Relaxed surfaces of Zr5O4 (I4/m)

Miller indices refer to the conventional cell with roughly a = 7.2 Å, c = 4.6 Å. A slab's termination, or an adsorbate's site, needn't be the most stable one. Unless it was free, the lattice is the bulk crystal's, which may come from another functional.

A (130) slab with Zr beyond the crystal's formula (20 O and 26 Zr atoms), relaxed in r2SCAN:
46
Lattice="4.5316 0 0 2.2658 11.4804 0 0 0 26.7173" pbc="T T F"
O 2.266 11.344 7.479
O 2.266 2.031 7.604
O 4.532 9.203 7.582
Zr 2.266 9.234 7.76
Zr 4.532 2.047 7.895
Zr 4.532 11.357 7.905
O 2.266 4.602 9.676
O 4.532 6.671 9.729
Zr 4.532 4.516 9.842
Zr 2.266 2.359 9.918
Zr 4.532 8.917 9.861
Zr 2.266 6.731 10.037
Zr 2.266 11.372 9.958
O 4.532 2.158 10.059
Zr 4.532 6.748 12.073
Zr 2.266 9.157 12.137
O 2.266 2.061 12.239
Zr 4.532 2.501 12.221
Zr 2.266 4.554 12.182
Zr 4.532 11.253 12.196
O 4.532 0.137 12.266
O 4.532 8.974 12.288
O 2.266 6.879 12.358
O 2.266 4.802 14.429
O 4.532 6.898 14.36
O 2.266 0.235 14.479
O 4.532 2.159 14.451
Zr 2.266 2.524 14.521
Zr 4.532 9.222 14.535
Zr 2.266 11.275 14.496
Zr 4.532 4.619 14.581
Zr 2.266 7.029 14.644
O 4.532 0.138 16.659
Zr 4.532 7.046 16.681
Zr 4.532 2.404 16.759
Zr 4.532 11.418 16.799
Zr 2.266 4.859 16.856
Zr 2.266 9.261 16.875
O 2.266 7.106 16.988
O 4.532 9.175 17.041
Zr 4.532 0.249 18.822
Zr 2.266 2.419 18.812
Zr 4.532 4.542 18.957
O 2.266 0.266 19.114
O 2.266 4.573 19.135
O 4.532 2.433 19.239

A (130) slab with Zr5 beyond the crystal's formula (16 O and 25 Zr atoms), relaxed in r2SCAN:
41
Lattice="4.5316 0 0 2.2658 11.4804 0 0 0 24.4213" pbc="T T F"
O 2.266 11.376 7.291
O 2.266 2.112 7.386
O 4.532 9.156 7.403
Zr 4.532 11.368 7.644
Zr 2.266 4.417 7.739
Zr 4.532 6.909 7.742
Zr 2.266 9.187 7.697
Zr 4.532 2.107 7.787
Zr 2.266 2.179 9.817
Zr 4.532 4.569 9.904
Zr 2.266 6.874 9.87
Zr 4.532 9.144 9.892
Zr 2.266 11.415 9.886
O 4.532 2.302 10.022
O 2.266 4.524 9.981
O 4.532 6.817 9.957
O 2.266 2.332 12.144
Zr 4.532 2.278 12.243
Zr 2.266 4.592 12.211
Zr 4.532 6.906 12.178
Zr 2.266 9.192 12.199
O 4.532 9.186 12.231
O 2.266 11.479 12.19
Zr 4.532 11.473 12.222
O 2.266 6.852 12.277
O 2.266 4.661 14.44
O 4.532 6.882 14.399
Zr 4.532 0.041 14.529
O 4.532 2.367 14.464
Zr 4.532 4.615 14.518
Zr 4.532 9.25 14.535
Zr 2.266 2.311 14.551
Zr 2.266 7.005 14.604
Zr 4.532 7.077 16.634
Zr 4.532 2.275 16.679
Zr 2.266 4.767 16.682
Zr 4.532 11.478 16.724
Zr 2.266 9.297 16.778
O 4.532 0.028 17.019
O 2.266 7.072 17.036
O 4.532 9.288 17.13

A (130) slab with Zr5 beyond the crystal's formula (36 O and 50 Zr atoms), relaxed in r2SCAN:
86
Lattice="4.5316 0 0 0 22.9609 0 0 0 24.4213" pbc="T T F"
O 0 0.022 7.072
O 2.266 20.694 7.285
O 0 13.789 7.411
O 2.266 16.043 7.414
O 2.266 2.337 7.484
O 2.266 11.608 7.495
O 0 4.446 7.575
Zr 2.266 22.947 7.605
Zr 0 2.097 7.694
Zr 2.266 18.439 7.699
Zr 0 20.775 7.678
Zr 2.266 4.693 7.753
Zr 0 6.892 7.767
Zr 2.266 9.273 7.776
Zr 0 11.585 7.838
Zr 2.266 13.804 7.824
Zr 0 16.046 7.804
O 0 2.563 9.779
Zr 0 18.461 9.751
Zr 2.266 20.713 9.755
Zr 2.266 2.153 9.855
O 2.266 4.47 9.902
Zr 0 4.758 9.948
Zr 2.266 6.871 9.885
Zr 0 9.257 9.887
Zr 2.266 11.412 9.923
Zr 0 13.913 9.903
Zr 2.266 16.177 9.867
Zr 0 22.911 9.89
O 0 16.253 10.003
O 0 7.06 10.142
O 2.266 9.078 10.065
O 2.266 18.439 10.098
O 0 20.635 10.102
Zr 0 2.328 12.032
Zr 0 11.544 11.983
Zr 2.266 13.82 11.995
O 2.266 20.578 12.048
O 0 18.362 12.084
Zr 2.266 22.898 12.057
O 2.266 2.235 12.221
Zr 2.266 4.592 12.211
O 2.266 6.949 12.2
O 0 9.205 12.219
Zr 0 16.073 12.211
O 0 22.94 12.202
O 0 13.783 12.338
Zr 0 6.857 12.389
Zr 2.266 9.247 12.364
O 2.266 11.568 12.373
Zr 2.266 18.325 12.426
Zr 0 20.601 12.438
O 0 2.124 14.279
O 0 11.51 14.319
O 2.266 13.706 14.323
O 2.266 0.106 14.357
O 0 15.892 14.418
Zr 2.266 2.313 14.536
Zr 0 4.426 14.473
O 2.266 4.714 14.519
Zr 0 9.234 14.531
Zr 0 18.233 14.518
Zr 2.266 20.733 14.498
Zr 0 22.888 14.534
O 0 6.621 14.642
Zr 2.266 7.031 14.566
Zr 2.266 15.969 14.554
Zr 2.266 11.432 14.666
Zr 0 13.684 14.67
Zr 0 16.099 16.617
Zr 2.266 18.341 16.598
Zr 0 20.56 16.583
Zr 2.266 22.872 16.645
Zr 0 2.292 16.654
Zr 2.266 4.491 16.668
Zr 0 7.088 16.727
Zr 0 11.371 16.743
Zr 2.266 13.707 16.722
O 0 4.738 16.847
Zr 2.266 9.198 16.816
O 2.266 6.847 16.937
O 2.266 20.537 16.927
O 2.266 16.102 17.007
O 0 18.356 17.011
O 2.266 11.451 17.137
O 0 9.162 17.35

A (130) slab (20 O and 25 Zr atoms), relaxed in r2SCAN:
45
Lattice="4.5316 0 0 2.2658 11.4804 0 0 0 24.4213" pbc="T T F"
O 2.266 11.357 6.976
O 2.266 2.199 7.445
O 4.532 4.298 7.532
O 4.532 9.013 7.488
Zr 4.532 11.334 7.533
Zr 4.532 1.947 7.701
Zr 2.266 4.525 7.712
Zr 4.532 6.742 7.767
Zr 2.266 9.203 7.761
Zr 2.266 1.956 9.821
Zr 4.532 9.33 9.849
O 4.532 2.377 9.855
O 2.266 4.274 9.853
Zr 4.532 4.615 9.911
Zr 2.266 6.689 9.93
O 2.266 8.919 9.937
O 4.532 7.047 10.012
Zr 2.266 11.403 10.022
O 4.532 9.01 12.126
O 2.266 2.205 12.161
Zr 4.532 2.471 12.16
Zr 2.266 4.592 12.211
Zr 2.266 9.274 12.22
Zr 4.532 11.391 12.201
O 4.532 0.174 12.295
Zr 4.532 6.713 12.261
O 2.266 6.98 12.26
O 4.532 2.138 14.409
Zr 4.532 9.262 14.399
O 2.266 0.266 14.484
Zr 2.266 2.496 14.491
Zr 4.532 4.569 14.51
O 2.266 4.91 14.568
O 4.532 6.808 14.566
Zr 2.266 7.228 14.6
Zr 2.266 11.334 14.573
Zr 4.532 2.443 16.654
Zr 2.266 4.66 16.709
Zr 4.532 7.237 16.721
Zr 4.532 11.462 16.661
O 4.532 0.171 16.933
O 4.532 4.887 16.89
Zr 2.266 9.331 16.888
O 2.266 6.985 16.977
O 4.532 9.308 17.445

A (130) slab with O2 beyond the crystal's formula (42 O and 50 Zr atoms), relaxed in r2SCAN:
92
Lattice="9.0632 0 0 2.2658 11.4804 0 0 0 28.9927" pbc="T T F"
O 9.062 1.46 8.885
O 9.065 6.845 9.203
O 4.531 6.777 9.25
O 2.268 9.068 9.746
O 2.212 4.426 9.807
O 6.847 4.43 9.8
Zr 2.285 6.769 9.81
Zr 6.781 6.784 9.825
O 6.798 9.168 9.813
O 4.533 11.18 9.84
O 9.063 11.182 9.844
Zr 4.528 0.168 9.923
Zr 1.92 2.166 9.963
Zr 7.145 2.161 9.961
Zr 4.535 4.638 9.999
Zr 4.552 8.847 10.01
Zr 9.045 8.848 10.021
Zr 2.27 11.31 10.035
Zr 9.058 4.77 10.1
O 6.799 11.193 12.024
Zr 4.529 2.092 12.126
Zr 6.791 4.743 12.128
Zr 2.272 4.764 12.136
Zr 2.268 8.811 12.121
Zr 6.797 8.879 12.129
Zr 2.246 0.027 12.199
Zr 6.818 0.028 12.2
Zr 9.063 2.139 12.248
O 2.295 2.491 12.241
O 6.763 2.476 12.235
O 4.53 4.327 12.164
O 4.527 9.263 12.171
O 9.07 9.264 12.185
O 2.266 11.087 12.24
O 9.064 4.366 12.259
Zr 4.54 6.818 12.313
Zr 9.055 6.84 12.355
Zr 4.527 0.022 14.436
O 2.264 4.435 14.407
O 6.801 4.419 14.381
O 6.795 9.09 14.447
Zr 2.251 2.135 14.511
Zr 6.813 2.126 14.509
O 4.53 2.378 14.499
O 9.066 2.391 14.546
Zr 4.524 4.669 14.462
Zr 9.072 4.691 14.514
Zr 2.273 6.812 14.531
Zr 6.789 6.789 14.478
O 2.268 9.103 14.494
Zr 4.547 9.346 14.482
Zr 9.047 9.355 14.484
O 4.534 7.045 14.586
O 9.06 7.062 14.611
Zr 2.271 11.458 14.556
Zr 6.806 4.64 16.638
Zr 2.257 4.663 16.679
O 6.797 7.114 16.733
Zr 6.797 9.341 16.744
O 4.531 0.394 16.753
O 2.271 2.217 16.822
O 6.791 2.216 16.808
O 2.267 7.153 16.829
O 4.502 8.989 16.752
O 9.097 9.005 16.758
Zr 4.551 11.454 16.793
Zr 9.042 11.452 16.793
Zr 9.064 2.602 16.863
Zr 4.53 2.669 16.871
Zr 4.525 6.716 16.857
Zr 9.07 6.738 16.865
Zr 2.268 9.389 16.867
O 9.062 0.288 16.969
Zr 6.802 6.711 18.893
Zr 4.528 0.171 18.958
Zr 2.246 2.634 18.983
Zr 6.816 2.632 18.972
Zr 2.262 6.842 18.994
Zr 4.877 9.315 19.029
Zr 8.716 9.319 19.032
O 6.798 0.299 19.149
Zr 2.27 11.313 19.07
O 2.264 0.3 19.153
O 9.062 2.313 19.18
O 4.529 2.412 19.246
Zr 4.513 4.712 19.182
Zr 9.079 4.697 19.168
O 4.585 7.054 19.186
O 9.013 7.051 19.193
O 2.267 4.703 19.742
O 6.796 4.635 19.79
O 6.799 10.021 20.108

A (130) slab with Zr3O4 beyond the crystal's formula (40 O and 48 Zr atoms), relaxed in r2SCAN:
88
Lattice="9.0632 0 0 2.2658 11.4804 0 0 0 24.4213" pbc="T T F"
O 2.272 11.394 7.112
O 6.789 11.403 7.171
O 2.267 2.049 7.506
O 6.789 2.232 7.516
O 4.512 9.021 7.462
O 9.073 9.076 7.454
O 4.699 4.336 7.63
O 8.888 4.332 7.633
Zr 4.527 11.306 7.622
Zr 9.062 11.376 7.627
Zr 4.445 2.049 7.75
Zr 9.142 2.03 7.742
Zr 6.799 4.571 7.729
Zr 4.535 6.772 7.809
Zr 9.052 6.795 7.81
Zr 6.8 9.135 7.797
Zr 2.255 9.194 7.793
Zr 2.262 2.113 9.822
O 6.798 4.316 9.817
Zr 9.064 9.27 9.85
Zr 6.802 2.001 9.852
O 4.549 2.39 9.875
O 9.048 2.397 9.87
Zr 4.445 4.653 9.889
Zr 9.144 4.664 9.882
Zr 2.261 6.682 9.929
Zr 6.797 6.717 9.881
Zr 4.532 9.245 9.861
O 2.261 4.394 9.952
O 2.264 8.934 9.991
O 6.801 8.954 10.012
Zr 2.286 11.414 9.985
Zr 6.779 11.42 9.95
O 4.532 6.996 10.068
O 9.058 7.012 10.069
Zr 9.065 2.438 12.131
Zr 4.53 2.456 12.134
Zr 6.801 4.579 12.149
O 4.536 9.031 12.141
O 9.059 9.04 12.128
O 2.267 2.228 12.214
O 6.795 2.197 12.201
O 2.268 6.987 12.22
O 6.796 6.956 12.207
Zr 4.537 11.393 12.165
Zr 9.059 11.394 12.159
O 9.068 0.144 12.294
O 4.527 0.153 12.28
Zr 2.262 4.605 12.272
Zr 4.533 6.728 12.288
Zr 9.061 6.747 12.291
Zr 2.27 9.271 12.262
Zr 6.792 9.272 12.256
O 2.262 0.231 14.409
O 6.799 0.25 14.431
O 4.532 2.188 14.353
O 9.069 2.172 14.353
Zr 9.043 9.25 14.437
Zr 2.266 2.467 14.54
Zr 6.802 2.502 14.492
Zr 4.618 4.531 14.532
Zr 8.982 4.52 14.539
O 6.803 4.79 14.469
O 4.514 6.795 14.547
Zr 4.55 9.245 14.471
O 2.265 4.868 14.604
O 9.079 6.787 14.551
Zr 6.801 7.072 14.599
Zr 2.262 7.184 14.569
Zr 2.265 11.395 14.571
Zr 6.797 11.42 14.56
Zr 2.264 0.049 16.624
Zr 4.529 2.412 16.612
Zr 9.074 2.39 16.612
Zr 9.074 11.471 16.628
Zr 2.265 4.613 16.692
Zr 4.618 7.136 16.672
Zr 8.984 7.154 16.679
O 4.364 4.849 16.791
O 9.238 4.853 16.789
Zr 2.267 9.289 16.795
Zr 6.802 9.359 16.799
O 2.274 6.952 16.906
O 6.797 7.136 16.915
O 9.054 0.108 16.967
O 4.551 0.163 16.96
O 4.54 9.262 17.25
O 9.057 9.27 17.31
